Relaxed point defects in CaWN2 (P63/mmc)

Each is one defect in a periodic cell, named by the atoms that it adds and removes. Nearby atoms may have rearranged, and its site needn't be the most stable one. Unless it was free, the lattice is the bulk crystal's, which may come from another functional.

Ca in place of one N atom (Ca25N47W24, charge +1, atomic moments summing to 1.8 μB), loosely relaxed in r2SCAN:
96
Lattice="9.0432 5.2211 0 0 10.4422 0 0 0 11.4059" pbc="T T T"
Ca 1.497 2.608 0.004
Ca 4.547 2.625 0.002
Ca 1.503 7.796 0.018
Ca 4.504 7.844 0
Ca 7.511 7.827 0.004
Ca 3.013 10.433 0.037
Ca 9.033 10.439 0.011
Ca 6.001 10.451 0.016
Ca 9.025 15.65 0.011
N 3.042 3.495 1.556
N 1.513 6.097 1.598
N 4.544 6.117 1.589
N 7.538 6.094 1.604
N 0.008 8.687 1.605
N 3.011 8.702 1.615
N 6.017 8.714 1.608
N 9.038 8.705 1.594
N 1.507 11.31 1.605
N 4.532 11.314 1.604
N 7.536 11.305 1.608
N 6.065 13.929 1.589
W 0.001 1.743 2.838
W 1.529 4.381 2.802
W 4.588 4.386 2.805
W 3.052 12.186 2.814
W 7.55 14.788 2.847
W 0.007 6.945 2.856
W 3.023 6.968 2.858
W 6.036 6.974 2.852
W 1.514 9.562 2.859
W 4.518 9.58 2.863
W 7.53 9.577 2.854
W 6.041 12.183 2.857
N 3.187 3.584 3.981
N 1.507 0.869 4.11
N 6.044 3.49 4.101
N 1.515 6.082 4.108
N 4.537 6.102 4.099
N 7.539 6.1 4.108
N 3.006 8.703 4.117
N 6.004 8.718 4.103
N 9.029 8.719 4.088
N 4.519 11.326 4.11
N 7.533 11.303 4.112
N 9.041 13.867 4.088
Ca 1.773 2.818 5.198
Ca 7.404 7.874 5.632
Ca 8.974 15.481 5.557
Ca 6.031 5.229 5.736
Ca 3.032 5.258 5.733
Ca 1.499 7.815 5.732
Ca 4.491 7.834 5.723
Ca 3.003 10.435 5.73
Ca 6.005 10.446 5.728
Ca 9.024 10.432 5.737
Ca 7.509 13.016 5.728
Ca 4.546 13.051 5.733
Ca 0.559 1.893 6.85
N 2.925 1.729 7.323
N 1.453 4.248 7.289
N 4.492 4.335 7.305
N 2.99 6.953 7.305
N 5.998 6.96 7.312
N 1.47 9.597 7.34
N 4.499 9.565 7.315
N 7.509 9.561 7.336
N 6.004 12.173 7.308
N 9.024 12.173 7.307
N 7.517 14.778 7.308
W 2.981 3.464 8.564
W 1.485 6.078 8.557
W 4.487 6.084 8.56
W 7.464 6.065 8.585
W 2.998 8.677 8.569
W 5.994 8.694 8.568
W 4.505 11.304 8.57
W 7.503 11.318 8.567
W 6.005 13.907 8.561
W 9.013 13.909 8.566
W 8.966 8.804 8.71
W 1.595 11.195 8.78
N 4.504 4.343 9.8
N 1.524 4.369 9.843
N 2.996 6.946 9.809
N 5.978 6.976 9.824
N 4.503 9.567 9.817
N 6.016 12.179 9.814
N 9.032 12.171 9.807
N 7.523 14.75 9.823
N 9.008 6.946 9.869
N 1.495 9.476 9.882
N 7.455 9.603 9.866
N 3.057 12.196 9.874
Ca 3.032 5.227 11.398
Ca 6.035 5.226 11.379
Ca 7.544 13.034 11.404

Ca in place of one N atom (Ca25N47W24, charge -1), loosely relaxed in r2SCAN:
96
Lattice="9.0432 5.2211 0 0 10.4422 0 0 0 11.4059" pbc="T T T"
Ca 4.553 2.633 0.006
Ca 1.504 7.793 0.006
N 1.502 0.873 1.611
N 3.03 3.487 1.577
N 1.511 6.076 1.582
N 4.53 6.107 1.582
N 7.528 6.096 1.575
N 0.002 8.685 1.575
N 3.006 8.71 1.605
N 6.012 8.712 1.593
N 9.036 8.706 1.576
N 4.511 11.315 1.605
N 7.527 11.297 1.581
N 6.043 13.927 1.582
W 3.023 1.746 2.848
W 1.515 4.363 2.814
W 4.556 4.371 2.823
W -0.001 6.921 2.821
W 3.016 6.965 2.848
W 6.027 6.973 2.835
W 9.033 6.968 2.831
W 1.507 9.562 2.847
W 7.526 9.568 2.836
W 6.026 12.18 2.848
W 7.529 14.78 2.811
W 4.515 9.576 2.858
N 3.108 3.551 4.037
N 9.03 13.801 4.034
N 1.471 0.89 4.147
N 6.034 3.486 4.098
N 1.505 6.085 4.098
N 4.534 6.107 4.091
N 7.505 6.102 4.065
N 3.001 8.702 4.112
N 6.028 8.702 4.103
N 9.02 8.722 4.067
N 4.515 11.324 4.113
N 7.529 11.294 4.091
Ca 1.655 2.895 5.419
Ca 8.868 15.39 5.402
Ca 4.521 2.617 5.736
Ca 6.039 5.249 5.746
Ca 3.05 5.292 5.728
Ca 1.501 7.83 5.738
Ca 7.514 7.845 5.725
Ca 4.522 7.852 5.72
Ca 3.007 10.447 5.723
Ca 6.012 10.432 5.72
Ca 9.025 10.419 5.744
Ca 7.494 12.986 5.729
Ca 0.558 1.406 6.818
N 2.951 1.744 7.339
N 1.523 4.38 7.287
N 4.517 4.36 7.293
N 3.008 6.987 7.298
N 5.992 6.977 7.311
N 1.474 9.626 7.341
N 4.5 9.585 7.312
N 7.505 9.597 7.311
N 6.005 12.176 7.298
N 9.034 12.182 7.294
N 7.523 14.768 7.285
W 3.014 3.511 8.555
W 1.51 6.104 8.554
W 4.503 6.108 8.558
W 7.46 6.064 8.565
W 3.001 8.697 8.574
W 6.003 8.716 8.561
W 9.031 8.778 8.56
W 4.519 11.327 8.573
W 7.512 11.32 8.559
W 6.02 13.915 8.553
W 9.017 13.91 8.556
W 1.644 11.234 8.844
N 1.542 4.377 9.812
N 4.524 4.365 9.8
N 3.01 6.96 9.814
N 5.981 7.007 9.823
N 9.033 6.968 9.84
N 4.509 9.58 9.821
N 7.475 9.59 9.821
N 6.027 12.188 9.813
N 9.032 12.174 9.8
N 7.531 14.75 9.813
N 3.097 1.835 9.878
N 1.468 9.454 9.878
Ca 1.499 2.625 11.391
Ca 3.031 5.22 11.386
Ca 6.038 5.239 11.358
Ca 9.027 5.221 11.391
Ca 7.523 7.84 11.356
Ca 4.503 7.851 11.397
Ca 6.004 10.449 11.397
Ca 9.033 10.425 11.357
Ca 2.996 10.453 11.403
Ca 7.545 13.038 11.386

W in place of one N atom (Ca24N47W25, charge +1), loosely relaxed in r2SCAN:
96
Lattice="9.0432 5.2211 0 0 10.4422 0 0 0 11.4059" pbc="T T T"
Ca 1.522 2.598 0.012
Ca 4.53 2.622 -0.001
Ca 3.052 5.244 0.025
Ca 1.508 7.825 0.004
Ca 4.512 7.844 0.002
Ca 7.521 7.817 0.014
Ca 5.989 10.467 0.03
Ca 7.535 13.048 0.003
Ca 9.042 10.486 0.075
N 0.004 3.485 1.555
N 3.033 3.491 1.572
N 1.522 6.101 1.596
N 4.537 6.104 1.587
N 7.534 6.078 1.574
N 0.003 8.687 1.591
N 3.01 8.704 1.588
N 6.015 8.712 1.576
N 1.515 11.301 1.573
N 4.513 11.324 1.588
N 7.527 11.323 1.597
N 6.04 13.925 1.586
W 0.007 1.737 2.805
W 1.519 4.36 2.814
W 4.547 4.365 2.828
W 3.021 6.963 2.846
W 6.025 6.962 2.822
W 1.51 9.564 2.832
W 4.508 9.584 2.829
W 7.536 9.579 2.816
W 3.03 12.183 2.819
W 6.032 12.184 2.846
W 7.544 14.785 2.831
W 0.005 6.955 2.851
N 0.004 3.491 4.02
N 3.076 3.514 4.044
N 1.508 6.076 4.1
N 4.529 6.094 4.094
N 7.538 6.072 4.063
N 0.002 8.688 4.088
N 3.005 8.706 4.094
N 5.978 8.734 4.052
N 1.512 11.294 4.062
N 4.52 11.315 4.095
N 7.54 11.297 4.1
N 6.043 13.929 4.092
Ca 1.656 2.634 5.448
Ca 7.404 7.846 5.458
Ca 0.005 10.378 5.637
Ca 3.02 5.224 5.695
Ca 6.041 5.221 5.701
Ca 1.499 7.808 5.695
Ca 4.493 7.833 5.688
Ca 3.007 10.442 5.701
Ca 6.028 10.443 5.697
Ca 9.042 10.372 5.705
Ca 7.547 13.031 5.692
Ca 4.558 13.054 5.688
W 0.013 2.169 7.287
N 1.496 4.332 7.338
N 4.508 4.341 7.293
N 3.003 6.953 7.289
N 5.97 6.959 7.289
N 1.538 9.538 7.299
N 4.531 9.564 7.29
N 7.538 9.556 7.35
N 3.08 12.176 7.286
N 6.04 12.179 7.288
N 9.04 12.174 7.3
N 7.505 14.763 7.298
W 3.034 3.475 8.543
W 4.49 6.093 8.55
W 5.989 8.701 8.55
W 4.548 11.315 8.544
W 6.016 13.907 8.55
W 9.038 13.915 8.549
W 7.427 6.021 8.564
W 1.515 6.126 8.561
W 3.02 8.677 8.551
W 1.614 11.234 8.568
W 7.516 11.348 8.562
W 9.032 8.987 8.86
N 4.517 4.342 9.789
N 3.013 6.967 9.809
N 5.989 6.982 9.801
N 1.509 9.521 9.82
N 4.519 9.564 9.791
N 3.052 12.201 9.799
N 6.023 12.193 9.807
N 9.042 12.2 9.813
N 7.532 14.749 9.816
N 1.601 4.402 9.877
N 9.04 6.944 9.866
N 7.43 9.623 9.882
Ca 6.031 5.218 11.391
Ca 0.001 10.423 11.392
Ca 3.012 10.438 11.392

W in place of one N atom (Ca24N47W25, charge +3), loosely relaxed in r2SCAN:
96
Lattice="9.0432 5.2211 0 0 10.4422 0 0 0 11.4059" pbc="T T T"
Ca 3.046 5.241 0.014
Ca 6.018 5.212 -0.001
Ca 1.511 7.818 0.001
Ca 3.028 10.431 0.004
Ca 5.997 10.465 0.015
Ca 7.535 13.042 0.002
Ca 9.042 10.486 0.068
N 0.002 3.488 1.571
N 3.027 3.489 1.579
N 1.518 6.099 1.612
N 4.528 6.101 1.602
N 7.534 6.087 1.572
N 0.004 8.697 1.59
N 3.01 8.701 1.6
N 6.021 8.712 1.578
N 1.512 11.309 1.571
N 4.52 11.323 1.601
N 7.529 11.321 1.612
N 6.037 13.924 1.6
W 0 1.742 2.808
W 3.022 1.745 2.816
W 1.512 4.357 2.827
W 4.538 4.363 2.829
W 7.539 4.353 2.829
W 0 6.962 2.845
W 3.012 6.966 2.847
W 6.021 6.967 2.819
W 1.505 9.572 2.827
W 4.506 9.584 2.83
W 7.529 9.58 2.827
W 6.029 12.189 2.847
N 0.001 3.482 4.047
N 3.065 3.513 4.028
N 5.981 8.73 4.03
N 6.04 3.491 4.079
N 1.504 6.084 4.089
N 4.528 6.095 4.081
N 7.537 6.088 4.054
N 3.007 8.707 4.078
N 1.509 11.307 4.053
N 4.518 11.318 4.081
N 7.54 11.307 4.088
N 9.042 13.909 4.06
Ca 1.664 2.658 5.476
Ca 7.385 7.882 5.493
Ca 0.004 10.35 5.612
Ca 0.001 5.186 5.722
Ca 3.024 5.232 5.699
Ca 6.041 5.224 5.702
Ca 1.505 7.814 5.694
Ca 4.49 7.834 5.693
Ca 3.008 10.442 5.702
Ca 6.022 10.455 5.699
Ca 7.541 13.036 5.693
Ca 4.555 13.057 5.693
N 4.501 4.337 7.292
N 1.516 4.367 7.323
N 3.012 6.956 7.284
N 5.979 6.96 7.291
N 1.552 9.526 7.306
N 4.543 9.558 7.286
N 7.523 9.591 7.327
N 3.071 12.173 7.288
N 6.034 12.184 7.282
N 9.042 12.197 7.297
N 7.497 14.75 7.304
W 0.023 1.95 7.441
W 3.022 3.48 8.54
W 4.483 6.086 8.549
W 3.04 8.661 8.549
W 6.006 8.704 8.542
W 4.564 11.308 8.543
W 6.002 13.894 8.55
W 9.038 13.907 8.545
W 7.354 5.977 8.606
W 1.523 6.141 8.555
W 1.7 11.188 8.621
W 7.512 11.362 8.557
W 9.038 9.036 8.78
N 0.004 1.741 9.757
N 4.504 4.339 9.788
N 3.017 6.963 9.807
N 5.977 6.975 9.817
N 1.521 9.508 9.828
N 4.535 9.56 9.79
N 3.072 12.191 9.818
N 6.023 12.191 9.806
N 9.042 12.211 9.802
N 7.522 14.735 9.822
N 1.576 4.42 9.863
N 7.459 9.636 9.869
Ca 1.518 2.61 11.403
Ca 4.535 2.623 11.401
Ca 4.512 7.843 11.403
Ca 7.531 7.827 11.404
Ca 9.042 15.656 11.387

W in place of one N atom (Ca24N47W25, charge -1, atomic moments summing to 1.7 μB), loosely relaxed in r2SCAN:
96
Lattice="9.0432 5.2211 0 0 10.4422 0 0 0 11.4059" pbc="T T T"
Ca 4.539 2.629 0.001
Ca 0 5.238 0.007
Ca 3.036 5.235 0.002
Ca 1.505 7.815 0.003
Ca 4.506 7.85 0.001
Ca 3.023 10.441 0
Ca 6.007 10.455 0.004
Ca 7.539 13.037 0.001
N 0.003 3.492 1.558
N 3.03 3.494 1.571
N 1.517 6.092 1.589
N 4.527 6.106 1.587
N 7.534 6.091 1.561
N 0.002 8.693 1.577
N 3.008 8.704 1.589
N 6.019 8.714 1.571
N 1.515 11.313 1.561
N 4.522 11.328 1.588
N 7.532 11.314 1.589
N 6.041 13.926 1.587
W 0.006 1.745 2.801
W 1.518 4.362 2.819
W 4.544 4.366 2.83
W 0.005 6.95 2.836
W 3.02 6.966 2.847
W 6.026 6.968 2.818
W 1.513 9.57 2.823
W 4.511 9.586 2.83
W 7.536 9.582 2.818
W 3.029 12.189 2.819
W 6.035 12.187 2.847
W 7.54 14.791 2.821
N 0.003 3.502 4.037
N 7.526 6.088 4.043
N 1.522 11.31 4.043
N 3.071 3.517 4.052
N 6.043 3.494 4.098
N 1.508 6.083 4.1
N 4.536 6.102 4.098
N 0.003 8.662 4.061
N 3.005 8.715 4.1
N 5.976 8.739 4.054
N 4.512 11.323 4.1
N 7.541 11.303 4.1
Ca 1.619 2.67 5.52
Ca 7.432 7.886 5.515
Ca 0 10.352 5.557
Ca 4.539 2.625 5.706
Ca 0 5.178 5.722
Ca 3.031 5.233 5.704
Ca 6.065 5.244 5.722
Ca 1.502 7.821 5.707
Ca 4.508 7.848 5.705
Ca 2.978 10.466 5.727
Ca 6.014 10.451 5.706
Ca 7.543 13.041 5.704
W 0.008 1.772 7.188
N 1.523 4.396 7.319
N 4.518 4.355 7.296
N 3.013 6.963 7.291
N 5.977 6.957 7.316
N 1.54 9.534 7.319
N 4.523 9.574 7.299
N 7.519 9.61 7.321
N 3.07 12.178 7.317
N 6.031 12.186 7.291
N 9.04 12.184 7.297
N 7.499 14.755 7.317
W 3.022 3.491 8.552
W 7.371 6.001 8.639
W 1.521 6.122 8.564
W 4.487 6.098 8.563
W 3.023 8.676 8.566
W 6.012 8.71 8.555
W 1.671 11.218 8.648
W 4.551 11.32 8.564
W 7.513 11.342 8.565
W 6.011 13.901 8.564
W 9.037 13.913 8.554
W 9.039 8.908 8.666
N 1.559 4.399 9.847
N 4.512 4.351 9.806
N 3.011 6.965 9.822
N 5.965 6.988 9.842
N 9.041 6.966 9.832
N 1.516 9.507 9.845
N 4.526 9.571 9.807
N 7.477 9.619 9.849
N 3.076 12.208 9.841
N 6.028 12.188 9.821
N 9.041 12.195 9.808
N 7.523 14.731 9.842
Ca 0 -0.001 11.377
Ca 1.512 2.616 11.381
Ca 6.022 5.221 11.403
Ca 7.533 7.836 11.38

W in place of one N atom (Ca24N47W25, charge -3), loosely relaxed in r2SCAN:
96
Lattice="9.0432 5.2211 0 0 10.4422 0 0 0 11.4059" pbc="T T T"
N 0.003 3.491 1.546
N 7.533 6.092 1.547
N 1.515 11.313 1.547
N 3.031 3.493 1.571
N 1.516 6.09 1.587
N 4.525 6.104 1.586
N 0.003 8.689 1.571
N 3.008 8.703 1.588
N 6.018 8.714 1.57
N 4.524 11.325 1.587
N 7.532 11.311 1.587
N 6.04 13.924 1.587
W 0.006 1.743 2.785
W 1.517 4.358 2.816
W 4.546 4.366 2.834
W 0.004 6.944 2.836
W 6.027 6.967 2.816
W 1.512 9.57 2.816
W 4.507 9.586 2.834
W 7.536 9.579 2.816
W 3.026 12.188 2.815
W 7.54 14.79 2.816
W 3.018 6.966 2.851
W 6.033 12.186 2.852
N 0.002 3.499 4.018
N 7.527 6.089 4.017
N 1.52 11.311 4.018
N 3.058 3.509 4.054
N 6.045 3.497 4.106
N 1.506 6.077 4.106
N 4.541 6.103 4.106
N 0.002 8.659 4.056
N 3.001 8.72 4.107
N 5.986 8.732 4.055
N 4.505 11.323 4.107
N 7.541 11.297 4.107
Ca 1.589 2.664 5.556
Ca 7.46 7.881 5.552
Ca 0 10.353 5.561
Ca 4.528 2.633 5.722
Ca 3.033 5.224 5.72
Ca 6.111 5.274 5.745
Ca 1.496 7.823 5.721
Ca 4.517 7.856 5.72
Ca 6.011 10.442 5.721
Ca 7.548 13.043 5.718
Ca 0.001 5.131 5.75
Ca 2.929 10.497 5.757
W 0.003 1.746 6.956
N 1.539 4.403 7.335
N 4.539 4.369 7.3
N 3.016 6.968 7.301
N 5.975 6.97 7.336
N 1.529 9.525 7.338
N 4.506 9.586 7.307
N 7.506 9.62 7.338
N 3.071 12.193 7.337
N 6.029 12.188 7.301
N 9.041 12.168 7.302
N 7.51 14.748 7.334
W 3.034 3.5 8.565
W 7.429 6.037 8.618
W 1.519 6.112 8.576
W 4.5 6.103 8.578
W 3.016 8.688 8.58
W 6.006 8.719 8.568
W 9.042 8.825 8.618
W 1.612 11.257 8.624
W 4.54 11.325 8.58
W 7.518 11.332 8.577
W 6.021 13.91 8.577
W 9.037 13.904 8.567
N 3.066 1.77 9.847
N 1.551 4.39 9.846
N 4.521 4.357 9.823
N 3.012 6.967 9.832
N 5.976 6.991 9.848
N 9.042 6.965 9.807
N 1.51 9.52 9.847
N 4.519 9.578 9.825
N 7.489 9.61 9.847
N 6.028 12.189 9.832
N 9.042 12.187 9.823
N 7.527 14.743 9.848
Ca 0 0.005 11.355
Ca 1.508 2.616 11.355
Ca 4.536 2.627 11.403
Ca 0.001 5.224 11.39
Ca 3.031 5.231 11.402
Ca 6.03 5.227 11.389
Ca 1.505 7.82 11.403
Ca 4.51 7.849 11.403
Ca 7.538 7.835 11.354
Ca 3.013 10.448 11.392
Ca 6.013 10.451 11.403
Ca 7.541 13.04 11.402

W in place of one N atom (Ca24N47W25, charge +2, atomic moments summing to 0.8 μB), loosely relaxed in r2SCAN:
96
Lattice="9.0432 5.2211 0 0 10.4422 0 0 0 11.4059" pbc="T T T"
Ca 1.516 2.606 0.008
Ca 4.531 2.625 0.004
Ca 3.047 5.242 0.023
Ca 6.021 5.215 0.001
Ca 1.509 7.819 0.012
Ca 4.512 7.843 0.005
Ca 7.527 7.826 0.01
Ca 3.024 10.432 0.011
Ca 5.993 10.468 0.028
Ca 7.534 13.046 0.008
Ca 9.041 10.487 0.084
N 0.003 3.484 1.572
N 3.027 3.49 1.572
N 1.52 6.098 1.601
N 4.531 6.104 1.589
N 7.536 6.086 1.571
N 0.002 8.695 1.585
N 3.011 8.701 1.59
N 6.022 8.711 1.575
N 1.511 11.308 1.57
N 4.518 11.324 1.592
N 7.526 11.322 1.602
N 6.04 13.925 1.587
W 0.005 1.737 2.813
W 1.519 4.361 2.823
W 4.546 4.364 2.826
W 0.004 6.957 2.847
W 3.02 6.964 2.845
W 6.026 6.964 2.82
W 1.51 9.567 2.829
W 4.511 9.583 2.83
W 7.534 9.58 2.827
W 3.03 12.184 2.818
W 6.033 12.185 2.846
W 7.543 14.789 2.829
N 3.08 3.517 4.04
N 0.001 3.488 4.062
N 6.041 3.489 4.087
N 1.507 6.082 4.098
N 4.53 6.095 4.09
N 7.536 6.079 4.067
N 0.001 8.685 4.077
N 3.006 8.707 4.089
N 5.978 8.732 4.05
N 1.513 11.298 4.064
N 4.519 11.317 4.091
N 7.539 11.304 4.098
Ca 1.665 2.655 5.436
Ca 7.392 7.864 5.471
Ca 0.002 10.357 5.611
Ca 3.023 5.23 5.688
Ca 6.035 5.22 5.692
Ca 1.505 7.813 5.685
Ca 4.488 7.833 5.682
Ca 3.011 10.439 5.693
Ca 9.04 10.411 5.711
Ca 6.022 10.452 5.691
Ca 7.54 13.035 5.682
Ca 4.558 13.055 5.683
N 1.505 4.348 7.321
N 4.499 4.337 7.292
N 3.008 6.953 7.284
N 5.978 6.962 7.285
N 1.548 9.526 7.304
N 4.537 9.559 7.287
N 7.524 9.583 7.333
N 3.066 12.175 7.283
N 6.032 12.185 7.283
N 9.04 12.194 7.298
N 7.498 14.752 7.298
W 0.045 2.001 7.425
W 3.021 3.479 8.538
W 4.484 6.089 8.547
W 3.034 8.661 8.549
W 5.996 8.707 8.543
W 4.557 11.311 8.542
W 6.002 13.898 8.548
W 9.036 13.907 8.545
W 7.373 5.99 8.584
W 1.518 6.139 8.553
W 1.687 11.188 8.615
W 7.508 11.362 8.557
W 9.029 9.038 8.807
N 0 1.744 9.778
N 4.507 4.34 9.787
N 3.015 6.961 9.805
N 5.982 6.978 9.809
N 1.517 9.507 9.829
N 4.53 9.56 9.79
N 3.067 12.191 9.816
N 6.02 12.195 9.806
N 9.04 12.208 9.804
N 7.524 14.742 9.814
N 1.577 4.418 9.868
N 7.448 9.637 9.875
Ca 0 10.436 11.394

W in place of one N atom (Ca24N47W25, charge -2, atomic moments summing to 0.9 μB), loosely relaxed in r2SCAN:
96
Lattice="9.0432 5.2211 0 0 10.4422 0 0 0 11.4059" pbc="T T T"
Ca 4.537 2.628 -0.001
Ca 1.503 7.819 -0.001
N 0.003 3.49 1.551
N 3.031 3.493 1.572
N 1.516 6.09 1.589
N 4.527 6.104 1.589
N 7.535 6.093 1.553
N 0.003 8.69 1.572
N 3.01 8.702 1.589
N 6.018 8.714 1.572
N 1.514 11.314 1.55
N 4.524 11.325 1.589
N 7.532 11.31 1.589
N 6.04 13.925 1.589
W 0.006 1.744 2.789
W 1.519 4.359 2.817
W 4.547 4.366 2.836
W 0.005 6.942 2.837
W 6.029 6.968 2.818
W 1.514 9.568 2.817
W 4.508 9.586 2.836
W 7.536 9.579 2.818
W 3.027 12.189 2.816
W 7.54 14.788 2.817
W 3.019 6.965 2.852
W 6.034 12.186 2.852
N 0.004 3.493 4.027
N 7.533 6.091 4.029
N 1.516 11.313 4.023
N 3.067 3.514 4.054
N 6.047 3.497 4.106
N 1.507 6.076 4.106
N 4.542 6.105 4.106
N 0.002 8.649 4.054
N 3 8.719 4.106
N 5.983 8.734 4.057
N 4.505 11.325 4.106
N 7.54 11.296 4.106
Ca 1.618 2.685 5.535
Ca 7.432 7.896 5.534
Ca 9.038 15.538 5.534
Ca 4.539 2.634 5.718
Ca 0.001 5.136 5.747
Ca 3.041 5.234 5.717
Ca 6.106 5.27 5.746
Ca 1.5 7.812 5.719
Ca 4.505 7.858 5.718
Ca 6.003 10.452 5.718
Ca 7.543 13.031 5.717
Ca 2.931 10.496 5.754
W 0.015 1.74 6.997
N 1.547 4.397 7.333
N 4.539 4.369 7.301
N 3.013 6.969 7.303
N 5.98 6.977 7.332
N 1.512 9.53 7.333
N 4.503 9.587 7.306
N 7.501 9.609 7.331
N 3.061 12.207 7.334
N 6.027 12.186 7.302
N 9.039 12.166 7.302
N 7.517 14.745 7.332
W 3.036 3.504 8.567
W 0 3.616 8.621
W 7.423 6.031 8.62
W 1.52 6.111 8.575
W 4.5 6.107 8.573
W 3.01 8.689 8.576
W 6.004 8.719 8.566
W 1.621 11.253 8.634
W 4.536 11.328 8.576
W 7.516 11.327 8.573
W 6.022 13.908 8.574
W 9.036 13.901 8.566
N 3.068 1.77 9.846
N 1.551 4.393 9.844
N 4.523 4.36 9.819
N 3.013 6.968 9.827
N 5.975 6.99 9.844
N 9.042 6.967 9.806
N 1.511 9.519 9.846
N 4.514 9.581 9.818
N 7.488 9.61 9.844
N 6.028 12.187 9.827
N 9.04 12.184 9.818
N 7.525 14.742 9.844
Ca 1.508 2.618 11.36
Ca 0 5.226 11.395
Ca 3.033 5.233 11.404
Ca 6.03 5.227 11.394
Ca 9.042 5.225 11.359
Ca 4.51 7.849 11.404
Ca 7.538 7.835 11.358
Ca 3.016 10.446 11.401
Ca 6.012 10.451 11.405
Ca 7.539 13.039 11.404

W in place of one Ca atom (Ca23N48W25, charge +2), loosely relaxed in r2SCAN:
96
Lattice="9.0432 5.2211 0 0 10.4422 0 0 0 11.4059" pbc="T T T"
Ca 6.065 5.216 0.013
Ca 7.561 7.799 0.009
Ca 7.537 13.057 0
N 1.389 0.838 1.541
N 3.007 3.481 1.595
N 6.021 3.483 1.608
N 1.503 6.103 1.592
N 4.522 6.089 1.603
N 7.587 6.055 1.592
N 3.012 8.703 1.593
N 6.032 8.701 1.601
N 9.037 8.707 1.605
N 4.51 11.31 1.591
N 7.531 11.318 1.597
N 9.005 14.036 1.551
W 2.997 1.735 2.823
W 1.502 4.356 2.844
W 4.511 4.351 2.849
W 3.011 6.962 2.841
W 6.024 6.963 2.845
W 1.495 9.576 2.817
W 4.519 9.574 2.84
W 7.531 9.58 2.848
W 6.021 12.184 2.846
W 9.037 12.198 2.827
W 7.518 4.36 2.865
W 9.024 6.968 2.856
N 1.497 0.867 4.076
N 3.003 3.47 4.089
N 6.02 3.484 4.104
N 1.498 6.096 4.084
N 4.516 6.094 4.095
N 7.525 6.098 4.105
N 3.002 8.707 4.083
N 6.023 8.705 4.093
N 9.035 8.705 4.1
N 4.51 11.316 4.083
N 7.538 11.325 4.091
N 9.04 13.93 4.081
Ca 0 0.001 5.7
Ca 1.502 2.602 5.698
Ca 4.521 2.611 5.7
Ca 0 5.222 5.7
Ca 3.011 5.214 5.7
Ca 6.029 5.223 5.71
Ca 1.508 7.831 5.691
Ca 4.521 7.832 5.7
Ca 7.534 7.833 5.708
Ca 3.014 10.442 5.69
Ca 6.031 10.45 5.7
Ca 7.541 13.061 5.702
N 0.002 1.735 7.318
N 1.505 4.339 7.308
N 4.533 4.348 7.315
N 0.008 6.959 7.3
N 3.02 6.959 7.306
N 6.04 6.957 7.317
N 1.517 9.567 7.293
N 4.526 9.57 7.304
N 7.544 9.568 7.314
N 3.024 12.18 7.296
N 6.041 12.194 7.31
N 7.545 14.796 7.323
W 0.019 8.697 8.543
W 1.525 11.305 8.533
W 4.533 11.313 8.55
W 0.005 3.467 8.572
W 3.023 3.481 8.553
W 1.512 6.083 8.551
W 4.523 6.089 8.559
W 7.548 6.088 8.583
W 3.017 8.702 8.554
W 6.032 8.704 8.558
W 7.541 11.307 8.554
W 6.046 13.929 8.575
N 0.038 1.629 9.848
N 1.512 4.346 9.801
N 4.533 4.354 9.808
N 0.005 6.957 9.794
N 3.011 6.964 9.797
N 6.03 6.962 9.805
N 1.455 9.61 9.807
N 4.521 9.575 9.796
N 7.54 9.561 9.806
N 3.022 12.181 9.791
N 6.037 12.184 9.804
N 7.653 14.826 9.857
W 0 0.003 11.402
Ca 1.507 2.608 11.399
Ca 4.522 2.612 11.403
Ca 0 5.222 11.402
Ca 3.017 5.227 11.403
Ca 4.521 7.832 11.403
Ca 1.481 7.866 11.389
Ca 2.977 10.448 11.386
Ca 6.027 10.437 11.403
